Relaxed crystal structures

Zr4Pd2N (Fd-3m), relaxed in r2SCAN:
{"group": "Fd-3m", "origin": 2, "cell": {"a": 12.487}, "sites": [["Zr", "16c", 0, 0, 0], ["Zr", "48f", 0.4441, 0.125, 0.125], ["Pd", "32e", 0.2152, 0.2152, 0.2152], ["N", "16d", 0.5, 0.5, 0.5]]}

MgZrBi (P4/nmm), relaxed in r2SCAN:
{"group": "P4/nmm", "origin": 2, "cell": {"a": 4.405, "c": 7.555}, "sites": [["Mg", "2c", 0.25, 0.25, 0.3106], ["Zr", "2a", 0.75, 0.25, 0], ["Bi", "2c", 0.25, 0.25, 0.7045]]}

MgZrBi (P4/nmm), relaxed in r2SCAN:
{"group": "P4/nmm", "origin": 2, "cell": {"a": 4.199, "c": 8.147}, "sites": [["Mg", "2a", 0.75, 0.25, 0], ["Zr", "2c", 0.25, 0.25, 0.3435], ["Bi", "2c", 0.25, 0.25, 0.7083]]}

Zr2MoPd (P4/mmm), relaxed in r2SCAN:
{"group": "P4/mmm", "cell": {"a": 3.353, "c": 6.594}, "sites": [["Zr", "2g", 0, 0, 0.2407], ["Mo", "1c", 0.5, 0.5, 0], ["Pd", "1d", 0.5, 0.5, 0.5]]}

Zr2MoPd (Fm-3m), relaxed in r2SCAN:
{"group": "Fm-3m", "cell": {"a": 6.644}, "sites": [["Mo", "4a", 0, 0, 0], ["Pd", "4b", 0.5, 0.5, 0.5], ["Zr", "8c", 0.25, 0.25, 0.25]]}

MgZr2N3 (Pnma), relaxed in r2SCAN:
{"group": "Pnma", "cell": {"a": 6.401, "b": 4.525, "c": 9.586}, "sites": [["Mg", "4c", 0.1206, 0.25, 0.0811], ["Zr", "4c", 0.1231, 0.25, 0.7537], ["Zr", "4c", 0.1283, 0.25, 0.4166], ["N", "4c", 0.3706, 0.25, 0.5862], ["N", "4c", 0.3735, 0.25, 0.9175], ["N", "4c", 0.3781, 0.25, 0.2503]]}
